Relaxed structures: Fm-3m CaS(100) on P21/c La2Si2O7(001)

6 cells of CaS(100) on 2 of La2Si2O7(001), with [001] along [100]; the film is strained by +2.6% and −4.6% in the plane and +0.7% along its normal. The learned potential PET-MAD placed the film on the substrate, for up to three pairs of terminations. DFT then relaxed up to 6 Å on each side of the interface, with the rest of the substrate held and the rest of the film rigid, and the same atoms of each slab alone.

The strained slab of Fm-3m CaS(100) alone (42 Ca and 42 S atoms), relaxed in r2SCAN+rVV10:
84
Lattice="5.4243 0 0 0 17.4915 0 0 0 30.24" pbc="T T F"
S 5.351 0.291 6.534
S 2.639 3.206 6.534
S 5.351 6.121 6.534
S 2.638 9.036 6.534
S 5.351 11.952 6.534
S 2.639 14.867 6.534
Ca 2.639 0.29 6.631
Ca 5.351 3.205 6.631
Ca 2.639 6.12 6.631
Ca 5.35 9.035 6.631
Ca 2.639 11.951 6.631
Ca 5.351 14.866 6.63
S 2.638 0.291 9.42
Ca 5.35 0.29 9.397
Ca 2.638 3.206 9.397
S 5.35 3.207 9.42
S 2.638 6.122 9.42
Ca 5.35 6.121 9.397
Ca 2.638 9.036 9.397
S 5.35 9.037 9.42
S 2.638 11.952 9.42
Ca 5.35 11.952 9.397
Ca 2.638 14.867 9.397
S 5.35 14.868 9.419
Ca 2.637 0.292 12.258
S 5.349 0.292 12.258
S 2.637 3.207 12.258
Ca 5.349 3.207 12.258
Ca 2.637 6.122 12.258
S 5.349 6.122 12.258
S 2.637 9.038 12.258
Ca 5.349 9.038 12.258
Ca 2.637 11.953 12.258
S 5.349 11.953 12.258
S 2.637 14.868 12.258
Ca 5.349 14.868 12.258
S 2.637 0.292 15.119
Ca 5.349 0.292 15.119
Ca 2.637 3.207 15.119
S 5.349 3.207 15.119
S 2.637 6.122 15.119
Ca 5.349 6.122 15.119
Ca 2.637 9.038 15.119
S 5.349 9.038 15.119
S 2.637 11.953 15.119
Ca 5.349 11.953 15.119
Ca 2.637 14.868 15.119
S 5.349 14.868 15.119
Ca 2.637 0.292 17.98
S 5.349 0.292 17.98
S 2.637 3.207 17.98
Ca 5.349 3.207 17.98
Ca 2.637 6.122 17.98
S 5.349 6.122 17.98
S 2.637 9.038 17.98
Ca 5.349 9.038 17.98
Ca 2.637 11.953 17.98
S 5.349 11.953 17.98
S 2.637 14.868 17.98
Ca 5.349 14.868 17.98
S 2.642 0.291 20.815
Ca 5.353 0.296 20.846
Ca 2.641 3.211 20.846
S 5.354 3.206 20.815
S 2.642 6.122 20.815
Ca 5.353 6.126 20.846
Ca 2.641 9.041 20.846
S 5.354 9.037 20.815
S 2.642 11.952 20.815
Ca 5.353 11.957 20.846
Ca 2.641 14.872 20.846
S 5.354 14.867 20.815
Ca 2.641 0.292 23.62
Ca 5.353 3.207 23.62
Ca 2.641 6.122 23.62
Ca 5.353 9.037 23.62
Ca 2.641 11.953 23.62
Ca 5.353 14.868 23.62
S 5.353 0.292 23.706
S 2.641 3.207 23.706
S 5.353 6.122 23.706
S 2.641 9.038 23.706
S 5.353 11.953 23.706
S 2.641 14.868 23.706

The interface (42 Ca, 24 La, 84 O, 42 S and 24 Si atoms), relaxed in r2SCAN+rVV10:
216
Lattice="5.4243 0 0 0 17.4915 0 0 0 53.76" pbc="T T F"
O 5.419 4.089 7.06
O 5.419 12.835 7.06
O 2.74 3.845 7.229
O 2.74 12.591 7.229
La 1.495 5.597 7.309
La 1.495 14.343 7.309
Si 4.106 4.247 7.958
Si 4.106 12.992 7.958
O 3.914 5.895 8.194
O 3.914 14.64 8.194
O 4.29 3.49 9.391
O 1.218 6.728 9.357
O 4.29 12.236 9.391
O 1.218 15.474 9.357
O 0.071 1.001 9.646
La 4.183 7.782 9.592
O 0.071 9.747 9.646
La 4.183 16.528 9.592
O 3.008 1.152 9.98
O 3.008 9.898 9.98
Si 4.346 2.062 10.164
Si 4.346 10.808 10.164
Si 1.401 6.577 10.963
Si 1.401 15.323 10.963
O 1.389 5.036 11.435
O 1.389 13.782 11.435
O 2.753 7.328 11.453
O 2.753 16.073 11.453
O 0.139 7.409 11.598
O 0.139 16.154 11.598
La 1.412 0.993 11.706
O 4.686 2.287 11.74
La 1.412 9.739 11.706
O 4.686 11.032 11.74
O 1.965 2.873 12.877
Si 1.575 4.435 12.941
O 1.965 11.619 12.877
Si 1.575 13.181 12.941
La 4.201 7.076 13.628
La 4.201 15.822 13.628
O 0.219 4.668 13.821
O 2.808 5.109 13.755
O 0.219 13.414 13.821
O 2.808 13.854 13.755
O 2.728 0.295 13.918
O 2.728 9.041 13.918
O 0.138 0.736 13.984
O 0.138 9.482 13.984
La 4.169 2.703 14.111
La 4.169 11.449 14.111
Si 1.371 0.062 14.798
Si 1.371 8.808 14.798
O 0.981 7.246 14.862
O 0.981 15.992 14.862
O 3.78 6.428 15.927
O 3.78 15.173 15.927
La 1.494 5.317 15.982
La 1.494 14.063 15.982
O 2.77 3.097 16.117
O 2.77 11.843 16.117
O 1.542 0.685 16.292
O 1.542 9.431 16.292
O 0.181 3.019 16.374
O 0.181 11.764 16.374
Si 1.545 2.225 16.798
Si 1.545 10.971 16.798
Si 4.066 6.52 17.509
Si 4.066 15.266 17.509
O 0.006 5.727 17.933
O 0.006 14.473 17.933
O 4.07 8.061 18.016
O 4.07 16.806 18.016
O 2.841 5.648 18.19
O 2.841 14.394 18.19
La 4.117 3.428 18.325
La 4.117 12.174 18.325
O 1.832 2.318 18.381
O 1.832 11.064 18.381
O 4.63 1.5 19.445
O 4.63 10.246 19.445
Si 4.24 8.684 19.509
Si 4.24 17.43 19.509
La 1.442 6.043 20.196
La 1.442 14.788 20.196
O 0.049 8.01 20.323
O 0.049 16.756 20.323
O 2.884 8.451 20.389
O 2.884 17.197 20.389
O 5.393 4.078 20.486
O 5.393 12.824 20.486
O 2.803 3.637 20.552
O 2.803 12.383 20.552
La 1.41 1.67 20.68
La 1.41 10.415 20.68
Si 4.035 4.325 21.358
O 3.655 5.883 21.396
Si 4.035 13.074 21.358
O 3.615 14.624 21.403
O 0.991 6.472 22.576
La 4.25 7.764 22.576
O 0.873 15.231 22.567
La 4.163 16.527 22.568
O 2.807 1.387 22.745
O 0.012 10.074 22.697
O 0.019 1.385 22.787
O 2.802 10.221 22.849
O 4.17 3.723 22.882
O 4.224 12.479 22.877
Si 4.115 2.167 23.318
Si 4.18 10.925 23.318
Si 1.378 6.75 24.127
Si 1.192 15.487 24.134
O 2.647 7.762 24.286
O 2.582 16.303 24.341
O 0.096 16.604 24.633
La 1.48 0.992 24.733
O 0.171 7.701 24.691
La 1.392 9.758 24.741
O 3.987 1.96 24.926
O 1.74 5.377 24.921
O 4.383 10.73 24.922
O 1.033 14.104 24.972
O 1.111 3.033 25.991
O 1.798 11.797 26.016
Si 1.401 4.63 26.32
Si 1.484 13.39 26.353
La 4.265 3.141 26.908
La 4.062 11.919 26.903
O 2.841 14.021 26.949
O 0.05 5.233 26.959
O 2.632 4.619 27.374
O 0.28 13.359 27.437
S 2.916 1.073 28.832
Ca 5.331 6.631 28.755
S 5.407 9.829 28.834
Ca 2.991 15.367 28.795
S 2.646 6.916 29.602
S 0.254 15.658 29.625
Ca 0.197 0.88 29.691
S 5.316 3.725 29.68
Ca 2.566 4.128 29.671
Ca 2.706 9.633 29.687
S 3.009 12.478 29.681
Ca 0.332 12.861 29.699
S 0.121 0.993 32.436
Ca 2.763 6.816 32.405
S 2.784 9.738 32.432
Ca 0.143 15.564 32.414
Ca 2.836 0.933 32.482
S 2.738 3.858 32.459
Ca 0.025 3.955 32.464
S 0.049 6.837 32.455
Ca 0.07 9.674 32.483
S 0.167 12.6 32.473
Ca 2.881 12.7 32.469
S 2.858 15.583 32.455
Ca 0.097 0.981 35.296
S 2.809 0.981 35.296
S 0.097 3.897 35.296
Ca 2.809 3.897 35.296
Ca 0.097 6.812 35.296
S 2.809 6.812 35.296
S 0.097 9.727 35.296
Ca 2.809 9.727 35.296
Ca 0.097 12.643 35.296
S 2.809 12.643 35.296
S 0.097 15.558 35.296
Ca 2.809 15.558 35.296
S 0.097 0.981 38.157
Ca 2.809 0.981 38.157
Ca 0.097 3.897 38.157
S 2.809 3.897 38.157
S 0.097 6.812 38.157
Ca 2.809 6.812 38.157
Ca 0.097 9.727 38.157
S 2.809 9.727 38.157
S 0.097 12.643 38.157
Ca 2.809 12.643 38.157
Ca 0.097 15.558 38.157
S 2.809 15.558 38.157
Ca 0.097 0.981 41.018
S 2.809 0.981 41.018
S 0.097 3.897 41.018
Ca 2.809 3.897 41.018
Ca 0.097 6.812 41.018
S 2.809 6.812 41.018
S 0.097 9.727 41.018
Ca 2.809 9.727 41.018
Ca 0.097 12.643 41.018
S 2.809 12.643 41.018
S 0.097 15.558 41.018
Ca 2.809 15.558 41.018
S 0.102 0.981 43.853
Ca 2.813 0.985 43.884
Ca 0.101 3.9 43.884
S 2.814 3.896 43.853
S 0.102 6.811 43.853
Ca 2.813 6.816 43.884
Ca 0.101 9.731 43.884
S 2.814 9.726 43.853
S 0.102 12.642 43.853
Ca 2.813 12.646 43.884
Ca 0.101 15.561 43.884
S 2.814 15.557 43.853
Ca 0.101 0.981 46.657
S 2.813 0.981 46.744
S 0.101 3.896 46.744
Ca 2.813 3.896 46.657
Ca 0.101 6.812 46.657
S 2.813 6.812 46.744
S 0.101 9.727 46.744
Ca 2.813 9.727 46.657
Ca 0.101 12.642 46.657
S 2.813 12.642 46.744
S 0.101 15.558 46.744
Ca 2.813 15.557 46.657
